Relaxed structures from a DFT study of Ru at the Σ11 (113)[1-10] symmetric tilt grain boundary in fcc Rh

They can include metastable forms and reference structures, such as a clean host or a free molecule. Learned potentials proposed many of the starting structures, and made any amorphous part.

A bicrystal and its third vector (Rh167Ru), relaxed in r2SCAN:
168
Lattice="9.4061 4.4566 -0.0003 0 8.9132 -0.0006 0 -0.0017 27.7409" pbc="T T T"
Rh 1.343 3.234 0
Rh 4.031 3.233 0
Rh 6.718 3.234 0.001
Rh -0.001 7.69 0
Rh 2.687 7.69 0
Rh 5.374 7.691 0
Rh 8.062 7.69 0
Rh 0 1.208 1.267
Rh 1.343 5.665 1.269
Rh 4.031 5.664 1.267
Rh 6.718 5.665 1.267
Rh 2.687 10.121 1.267
Rh 5.374 10.122 1.267
Rh 8.062 10.121 1.267
Rh -0.001 3.646 2.325
Rh 2.687 3.646 2.325
Rh 5.375 3.647 2.327
Rh 1.343 8.103 2.326
Rh 4.03 8.103 2.324
Rh 6.717 8.104 2.327
Rh 8.062 12.559 2.324
Rh 1.343 1.624 3.507
Rh 0 6.081 3.507
Rh 2.686 6.081 3.507
Rh 5.374 6.081 3.506
Rh 8.062 6.081 3.506
Rh 4.03 10.537 3.506
Rh 6.719 10.537 3.506
Rh 1.343 4.047 4.645
Rh 4.03 4.048 4.645
Rh 6.717 4.047 4.643
Rh 0 8.505 4.647
Rh 2.686 8.505 4.646
Rh 5.375 8.504 4.642
Rh 8.062 8.505 4.645
Rh 2.688 2.023 5.79
Rh 1.343 6.481 5.792
Rh 4.031 6.48 5.79
Rh 6.718 6.48 5.79
Rh 9.405 6.479 5.79
Rh 5.375 10.936 5.79
Rh 8.062 10.937 5.79
Rh 2.688 4.456 6.936
Rh 5.375 4.454 6.937
Rh 8.058 4.455 6.93
Rh 1.343 8.914 6.94
Rh 4.034 8.911 6.93
Rh 6.717 8.91 6.937
Rh 9.405 8.912 6.936
Rh 1.343 2.432 8.078
Rh 4.029 2.43 8.083
Rh 0 6.89 8.083
Rh 2.687 6.89 8.083
Rh 5.375 6.889 8.082
Rh 8.063 6.887 8.083
Rh 6.717 11.345 8.082
Rh 0.007 0.409 9.241
Rh 1.343 4.857 9.225
Rh 4.031 4.868 9.225
Rh 6.72 4.863 9.228
Rh 2.679 9.322 9.24
Rh 5.372 9.32 9.228
Rh 8.061 9.325 9.225
Rh 0.004 2.821 10.366
Rh 2.682 2.821 10.366
Rh 5.374 2.83 10.366
Rh 1.343 7.297 10.367
Rh 4.032 7.284 10.364
Rh 6.719 7.287 10.365
Rh 8.061 11.741 10.364
Rh 0.007 5.264 11.549
Rh 2.679 5.264 11.549
Rh 5.367 5.266 11.546
Rh 8.077 5.267 11.544
Rh 4.016 9.723 11.544
Rh 6.726 9.723 11.546
Ru 1.343 0.805 11.557
Rh 1.343 3.226 12.595
Rh 6.72 3.247 12.602
Rh 4.033 3.251 12.604
Rh 0.007 7.715 12.598
Rh 2.679 7.715 12.598
Rh 5.373 7.704 12.601
Rh 8.06 7.708 12.604
Rh 0.007 1.219 13.855
Rh 1.343 5.688 13.874
Rh 4.036 5.666 13.872
Rh 6.719 5.676 13.869
Rh 2.679 10.132 13.854
Rh 5.373 10.133 13.869
Rh 8.056 10.122 13.872
Rh 1.343 3.249 15.137
Rh 4.03 3.238 15.138
Rh 6.718 3.243 15.137
Rh 2.689 7.699 15.136
Rh 5.374 7.7 15.136
Rh 8.063 7.695 15.137
Rh 9.403 12.155 15.136
Rh 1.343 0.806 16.191
Rh -0.001 5.262 16.192
Rh 2.687 5.262 16.192
Rh 5.375 5.262 16.195
Rh 8.06 5.26 16.196
Rh 4.032 9.716 16.196
Rh 6.717 9.719 16.195
Rh 0 2.826 17.375
Rh 2.687 2.826 17.375
Rh 5.375 2.826 17.377
Rh 1.343 7.284 17.376
Rh 4.031 7.283 17.375
Rh 6.718 7.283 17.376
Rh 8.062 11.74 17.375
Rh 0 0.402 18.513
Rh 1.343 4.859 18.514
Rh 4.03 4.859 18.514
Rh 6.717 4.859 18.516
Rh 2.687 9.316 18.512
Rh 5.375 9.315 18.516
Rh 8.062 9.315 18.514
Rh 1.343 2.427 19.659
Rh 4.03 2.427 19.659
Rh 0 6.884 19.659
Rh 2.687 6.884 19.658
Rh 5.374 6.884 19.66
Rh 8.062 6.883 19.659
Rh 6.718 11.34 19.66
Rh 0 4.452 20.805
Rh 2.687 4.452 20.805
Rh 5.375 4.452 20.804
Rh 8.062 4.452 20.805
Rh 1.343 8.909 20.804
Rh 4.03 8.908 20.805
Rh 6.717 8.909 20.804
Rh 0 2.02 21.951
Rh 2.687 2.02 21.951
Rh 1.343 6.476 21.951
Rh 4.03 6.476 21.95
Rh 6.718 6.476 21.951
Rh 5.374 10.933 21.951
Rh 8.062 10.933 21.95
Rh 1.343 4.044 23.096
Rh 4.031 4.044 23.096
Rh 6.718 4.044 23.096
Rh 0 8.501 23.096
Rh 2.687 8.501 23.096
Rh 5.375 8.501 23.096
Rh 8.062 8.501 23.095
Rh 1.343 1.621 24.234
Rh -0.001 6.077 24.234
Rh 2.687 6.077 24.234
Rh 5.374 6.077 24.234
Rh 8.062 6.078 24.234
Rh 4.031 10.534 24.234
Rh 6.718 10.534 24.234
Rh -0.001 3.643 25.416
Rh 2.687 3.643 25.416
Rh 5.374 3.643 25.416
Rh 1.343 8.099 25.416
Rh 4.031 8.099 25.416
Rh 6.718 8.099 25.416
Rh 8.062 12.556 25.416
Rh -0.001 1.204 26.473
Rh 1.343 5.661 26.474
Rh 4.031 5.66 26.473
Rh 6.718 5.661 26.473
Rh 2.687 10.117 26.472
Rh 5.374 10.118 26.473
Rh 8.062 10.117 26.473

A bicrystal and its third vector (Rh71Ru), relaxed in r2SCAN:
72
Lattice="4.0312 4.4566 -0.0006 -4.0312 4.4566 -0.0006 0 -0.0035 27.7411" pbc="T T T"
Rh -1.343 3.237 0.001
Rh 1.344 3.237 0.002
Rh 0.001 7.693 0.001
Rh 0.001 1.211 1.268
Rh -1.343 5.668 1.267
Rh 1.344 5.669 1.268
Rh -2.687 3.65 2.328
Rh 0.001 3.649 2.329
Rh 2.688 3.649 2.328
Rh -1.343 1.626 3.508
Rh 1.345 1.625 3.507
Rh 0.001 6.083 3.508
Rh -1.344 4.049 4.649
Rh 1.345 4.049 4.642
Rh 0.001 8.506 4.649
Rh 0.001 2.024 5.794
Rh -1.343 6.481 5.793
Rh 1.345 6.483 5.793
Rh -2.687 4.459 6.942
Rh 0.005 4.456 6.935
Rh 2.684 4.456 6.935
Rh -1.345 2.433 8.088
Rh 1.344 2.438 8.081
Rh 0.002 6.89 8.087
Rh 0.009 0.416 9.241
Rh -1.351 4.873 9.24
Rh 1.344 4.861 9.232
Rh 0.008 2.822 10.37
Rh -1.35 7.279 10.369
Rh 1.344 7.297 10.371
Rh -0.019 5.269 11.548
Rh 2.707 5.269 11.548
Ru -2.687 5.265 11.557
Rh 1.344 3.234 12.597
Rh -1.352 3.263 12.603
Rh 0.009 7.72 12.602
Rh 0.012 1.21 13.858
Rh -1.355 5.667 13.857
Rh 1.344 5.685 13.87
Rh -1.341 3.235 15.136
Rh 1.344 3.246 15.134
Rh -0.002 7.691 15.136
Rh -2.687 5.261 16.194
Rh 0.002 5.258 16.194
Rh 2.686 5.258 16.194
Rh 0 2.825 17.375
Rh -1.343 7.281 17.373
Rh 1.344 7.281 17.376
Rh 0.001 0.4 18.514
Rh -1.344 4.856 18.513
Rh 1.344 4.857 18.517
Rh -1.343 2.425 19.659
Rh 1.344 2.425 19.66
Rh 0 6.882 19.659
Rh -2.687 4.45 20.805
Rh 0.001 4.45 20.805
Rh 2.687 4.45 20.805
Rh 0 2.018 21.952
Rh -1.343 6.474 21.951
Rh 1.344 6.474 21.951
Rh -1.344 4.042 23.097
Rh 1.344 4.042 23.096
Rh 0.001 8.499 23.096
Rh -1.343 1.619 24.236
Rh 1.344 1.619 24.236
Rh 0 6.076 24.236
Rh -2.687 3.642 25.417
Rh 0.001 3.642 25.417
Rh 2.687 3.642 25.416
Rh 0 1.203 26.477
Rh -1.343 5.66 26.476
Rh 1.344 5.659 26.476

A bicrystal and its third vector (Rh23Ru), relaxed in r2SCAN:
24
Lattice="2.6874 0 0 1.3437 4.4566 -0.0012 0.0002 -0.0075 27.7246" pbc="T T T"
Rh 1.343 3.235 0
Rh 2.686 1.212 1.269
Rh 2.686 3.649 2.328
Rh 1.343 1.625 3.507
Rh 1.343 4.048 4.644
Rh 2.686 2.024 5.792
Rh 1.343 -0.001 6.934
Rh 1.343 2.437 8.084
Rh 2.686 0.418 9.25
Rh 2.686 2.826 10.368
Ru 1.342 0.816 11.555
Rh 1.342 3.259 12.578
Rh 2.686 1.213 13.841
Rh 1.342 3.233 15.122
Rh 1.342 0.799 16.18
Rh 2.686 2.818 17.361
Rh 2.686 0.391 18.501
Rh 1.342 2.418 19.644
Rh 2.686 4.444 20.788
Rh 2.686 2.01 21.937
Rh 1.343 4.034 23.081
Rh 1.343 1.611 24.219
Rh 2.686 3.632 25.402
Rh 2.687 1.192 26.459
